Relaxed surfaces of Ba2V2O7 (P-1)

Miller indices refer to the conventional cell with roughly a = 7.4 Å, b = 7.4 Å, c = 13.6 Å, alpha = 80.7°, beta = 87.5°, gamma = 89.6°. A slab's termination, or an adsorbate's site, needn't be the most stable one. Unless it was free, the lattice is the bulk crystal's, which may come from another functional.

A (010) slab (8 Ba, 28 O and 8 V atoms), relaxed in r2SCAN with the first 26 atoms held:
44
Lattice="7.3361 0 0 -0.5606 13.5605 0 0 0 22.8086" pbc="T T F"
O 2.734 4.391 9.665
Ba 5.476 4.372 9.657
Ba 2.358 1.589 9.842
O 0.415 6.108 9.849
O 0.026 0.241 10.124
O 2.396 12.541 10.079
O 5.128 1.752 10.225
O 4.688 10.947 10.189
Ba 0.176 11.034 10.178
O 1.809 8.592 10.335
V 1.485 4.904 10.687
O 4.755 6.837 10.696
O 0.541 3.536 10.985
O 6.282 8.846 11.824
O 2.068 5.544 12.113
V 5.338 7.477 12.122
O 5.014 3.789 12.473
Ba 6.647 1.347 12.631
O 2.135 1.434 12.619
O 1.695 10.629 12.584
O 6.797 12.14 12.685
O 3.866 13.402 12.729
O 6.408 6.274 12.96
Ba 4.465 10.793 12.967
O 4.089 7.991 13.143
Ba 1.347 8.01 13.152
O 1.973 7.516 7.92
O 3.043 10.857 8.087
O 6.824 2.128 8.209
O 4.597 13.237 8.344
O 6.916 8.705 8.721
Ba 4.183 8.614 8.826
V 6.153 0.942 9.152
V 0.911 7.747 9.164
V 3.677 11.914 9.185
V 3.146 0.468 13.624
V 5.912 4.635 13.645
V 0.67 11.439 13.656
Ba 2.64 3.768 13.982
O -0.093 3.677 14.088
O 1.666 12.705 14.465
O -0.001 10.253 14.6
O 3.78 1.525 14.722
O 4.85 4.866 14.888

A (010) slab (8 Ba, 28 O and 8 V atoms), relaxed in r2SCAN with the first 22 atoms held:
44
Lattice="7.3361 0 0 -0.5606 13.5605 0 0 0 22.8086" pbc="T T F"
O 1.973 7.516 6.67
O 3.043 10.857 6.837
O 6.824 2.128 6.959
O 4.597 13.237 7.094
O 6.916 8.705 7.471
Ba 4.183 8.614 7.576
V 6.153 0.942 7.902
V 0.911 7.747 7.914
V 3.677 11.914 7.935
O 2.734 4.391 8.415
Ba 5.476 4.372 8.407
Ba 2.358 1.589 8.592
O 0.415 6.108 8.599
O 2.396 12.541 8.829
O 0.026 0.241 8.874
O 4.688 10.947 8.939
Ba 0.176 11.034 8.928
O 5.128 1.752 8.975
O 1.809 8.592 9.085
V 1.485 4.904 9.437
O 4.755 6.837 9.446
O 0.541 3.536 9.735
O 6.235 8.873 10.561
O 2.054 5.545 10.882
V 5.264 7.526 10.894
O 5.06 3.839 11.167
O 1.748 10.622 11.226
O 2.153 1.387 11.317
Ba 6.631 1.434 11.317
O 6.797 12.121 11.374
Ba 4.496 10.818 11.614
O 3.945 13.396 11.61
Ba 1.292 8.034 11.663
O 6.336 6.385 11.792
O 3.959 8.148 11.77
V 0.698 11.411 12.313
V 3.139 0.452 12.389
V 5.89 4.69 12.389
Ba 2.6 3.76 12.743
O -0.107 3.748 12.831
O 0.041 10.208 13.233
O 1.652 12.674 13.173
O 3.66 1.532 13.521
O 4.801 4.847 13.618

A (010) slab with H2O added as an adsorbate (8 Ba, 2 H, 29 O and 8 V atoms), relaxed in r2SCAN with the first 22 atoms held:
47
Lattice="7.3361 0 0 -0.5606 13.5605 0 0 0 22.8086" pbc="T T F"
O 1.973 7.516 6.67
O 3.043 10.857 6.837
O 6.824 2.128 6.959
O 4.597 13.237 7.094
O 6.916 8.705 7.471
Ba 4.183 8.614 7.576
V 6.153 0.942 7.902
V 0.911 7.747 7.914
V 3.677 11.914 7.935
O 2.734 4.391 8.415
Ba 5.476 4.372 8.407
Ba 2.358 1.589 8.592
O 0.415 6.108 8.599
O 2.396 12.541 8.829
O 0.026 0.241 8.874
O 4.688 10.947 8.939
Ba 0.176 11.034 8.928
O 5.128 1.752 8.975
O 1.809 8.592 9.085
V 1.485 4.904 9.437
O 4.755 6.837 9.446
O 0.541 3.536 9.735
O 6.267 8.871 10.545
O 2.063 5.544 10.874
V 5.292 7.534 10.88
O 5.008 3.854 11.175
O 2.115 1.378 11.328
Ba 6.595 1.427 11.313
O 1.74 10.621 11.284
O 6.783 12.129 11.351
Ba 4.491 10.827 11.61
Ba 1.336 8 11.736
O 3.917 13.417 11.706
O 6.345 6.361 11.774
O 4.002 8.165 11.767
V 0.657 11.421 12.328
V 3.08 0.47 12.438
V 5.814 4.716 12.392
Ba 2.462 3.783 12.757
O 7.104 3.743 12.884
O 1.572 12.7 13.207
O -0.044 10.245 13.25
O 3.542 1.569 13.578
O 4.686 4.987 13.597
H 3.436 6.213 13.912
O 2.49 6.487 13.993
H 2.351 6.655 14.929

A (010) slab with H2O added as an adsorbate (8 Ba, 2 H, 29 O and 8 V atoms), relaxed in r2SCAN with the first 22 atoms held:
47
Lattice="7.3361 0 0 -0.5606 13.5605 0 0 0 22.8086" pbc="T T F"
O 1.973 7.516 6.67
O 3.043 10.857 6.837
O 6.824 2.128 6.959
O 4.597 13.237 7.094
O 6.916 8.705 7.471
Ba 4.183 8.614 7.576
V 6.153 0.942 7.902
V 0.911 7.747 7.914
V 3.677 11.914 7.935
O 2.734 4.391 8.415
Ba 5.476 4.372 8.407
Ba 2.358 1.589 8.592
O 0.415 6.108 8.599
O 2.396 12.541 8.829
O 0.026 0.241 8.874
O 4.688 10.947 8.939
Ba 0.176 11.034 8.928
O 5.128 1.752 8.975
O 1.809 8.592 9.085
V 1.485 4.904 9.437
O 4.755 6.837 9.446
O 0.541 3.536 9.735
O 6.218 8.889 10.545
O 2.054 5.552 10.879
V 5.247 7.549 10.889
O 5.1 3.858 11.2
O 1.723 10.621 11.244
Ba 6.66 1.405 11.342
O 6.77 12.111 11.336
O 2.167 1.391 11.352
Ba 4.473 10.835 11.626
Ba 1.276 8.037 11.661
O 6.315 6.429 11.816
O 3.936 8.171 11.757
O 3.92 13.42 11.78
V 0.642 11.401 12.308
V 5.906 4.735 12.416
V 3.07 0.45 12.481
Ba 2.614 3.784 12.745
O -0.056 3.863 12.891
O -0.045 10.194 13.201
O 1.567 12.659 13.196
O 3.493 1.524 13.681
O 4.815 4.846 13.652
O 6.203 1.503 14.061
H 5.229 1.484 14.155
H 6.451 2.429 14.193

A (010) slab with NH3 added as an adsorbate (8 Ba, 3 H, 1 N, 28 O and 8 V atoms), relaxed in r2SCAN with the first 22 atoms held:
48
Lattice="7.3361 0 0 -0.5606 13.5605 0 0 0 22.8086" pbc="T T F"
O 1.973 7.516 6.67
O 3.043 10.857 6.837
O 6.824 2.128 6.959
O 4.597 13.237 7.094
O 6.916 8.705 7.471
Ba 4.183 8.614 7.576
V 6.153 0.942 7.902
V 0.911 7.747 7.914
V 3.677 11.914 7.935
O 2.734 4.391 8.415
Ba 5.476 4.372 8.407
Ba 2.358 1.589 8.592
O 0.415 6.108 8.599
O 2.396 12.541 8.829
O 0.026 0.241 8.874
O 4.688 10.947 8.939
Ba 0.176 11.034 8.928
O 5.128 1.752 8.975
O 1.809 8.592 9.085
V 1.485 4.904 9.437
O 4.755 6.837 9.446
O 0.541 3.536 9.735
O 6.222 8.883 10.55
O 2.055 5.554 10.878
V 5.251 7.541 10.892
O 5.094 3.849 11.208
O 2.176 1.396 11.348
O 1.722 10.618 11.271
O 6.771 12.112 11.327
Ba 6.652 1.412 11.351
Ba 4.475 10.827 11.613
Ba 1.277 8.03 11.655
O 6.321 6.42 11.812
O 3.94 8.163 11.762
O 3.913 13.397 11.787
V 0.632 11.411 12.316
V 5.912 4.725 12.421
V 3.069 0.452 12.484
Ba 2.63 3.781 12.73
O -0.052 3.849 12.878
O -0.076 10.224 13.221
O 1.535 12.68 13.214
O 3.505 1.52 13.674
O 4.823 4.853 13.659
N 6.49 1.163 14.214
H 5.485 1.133 14.374
H 6.799 2.08 14.519
H 6.931 0.475 14.813

A (010) slab (8 Ba, 28 O and 8 V atoms), relaxed in HSE06+D4 with the first 22 atoms held:
44
Lattice="7.3361 0 0 -0.5606 13.5605 0 0 0 22.8086" pbc="T T F"
O 1.973 7.516 6.67
O 3.043 10.857 6.837
O 6.824 2.128 6.959
O 4.597 13.237 7.094
O 6.916 8.705 7.471
Ba 4.183 8.614 7.576
V 6.153 0.942 7.902
V 0.911 7.747 7.914
V 3.677 11.914 7.935
O 2.734 4.391 8.415
Ba 5.476 4.372 8.407
Ba 2.358 1.589 8.592
O 0.415 6.108 8.599
O 2.396 12.541 8.829
O 0.026 0.241 8.874
O 4.688 10.947 8.939
Ba 0.176 11.034 8.928
O 5.128 1.752 8.975
O 1.809 8.592 9.085
V 1.485 4.904 9.437
O 4.755 6.837 9.446
O 0.541 3.536 9.735
O 6.23 8.851 10.558
O 2.045 5.538 10.868
V 5.258 7.523 10.884
O 5.076 3.843 11.14
O 1.739 10.615 11.214
O 2.171 1.377 11.287
Ba 6.624 1.439 11.302
O 6.789 12.074 11.358
Ba 1.297 8.035 11.641
Ba 4.479 10.82 11.576
O 3.948 13.408 11.638
O 3.959 8.148 11.741
O 6.314 6.38 11.778
V 0.695 11.398 12.292
V 3.128 0.452 12.373
V 5.884 4.686 12.364
Ba 2.592 3.752 12.715
O -0.118 3.759 12.803
O 1.631 12.678 13.126
O 0.074 10.21 13.225
O 3.6 1.525 13.509
O 4.792 4.827 13.573

A (010) slab with H2O added as an adsorbate (8 Ba, 2 H, 29 O and 8 V atoms), relaxed in HSE06+D4 with the first 22 atoms held:
47
Lattice="7.3361 0 0 -0.5606 13.5605 0 0 0 22.8086" pbc="T T F"
O 1.973 7.516 6.67
O 3.043 10.857 6.837
O 6.824 2.128 6.959
O 4.597 13.237 7.094
O 6.916 8.705 7.471
Ba 4.183 8.614 7.576
V 6.153 0.942 7.902
V 0.911 7.747 7.914
V 3.677 11.914 7.935
O 2.734 4.391 8.415
Ba 5.476 4.372 8.407
Ba 2.358 1.589 8.592
O 0.415 6.108 8.599
O 2.396 12.541 8.829
O 0.026 0.241 8.874
O 4.688 10.947 8.939
Ba 0.176 11.034 8.928
O 5.128 1.752 8.975
O 1.809 8.592 9.085
V 1.485 4.904 9.437
O 4.755 6.837 9.446
O 0.541 3.536 9.735
O 6.261 8.848 10.542
O 2.055 5.534 10.86
V 5.284 7.532 10.868
O 5.027 3.858 11.153
O 2.133 1.373 11.296
Ba 6.595 1.432 11.298
O 1.734 10.608 11.27
O 6.778 12.076 11.34
Ba 4.472 10.83 11.576
Ba 1.338 7.994 11.714
O 3.999 8.169 11.732
O 3.922 13.433 11.708
O 6.321 6.357 11.764
V 0.663 11.403 12.308
V 3.078 0.472 12.409
V 5.811 4.712 12.369
Ba 2.456 3.772 12.733
O 7.1 3.756 12.857
O 1.568 12.703 13.148
O 0.005 10.246 13.254
O 3.502 1.56 13.553
O 4.683 4.963 13.559
H 3.439 6.207 13.895
O 2.495 6.471 13.979
H 2.361 6.662 14.909
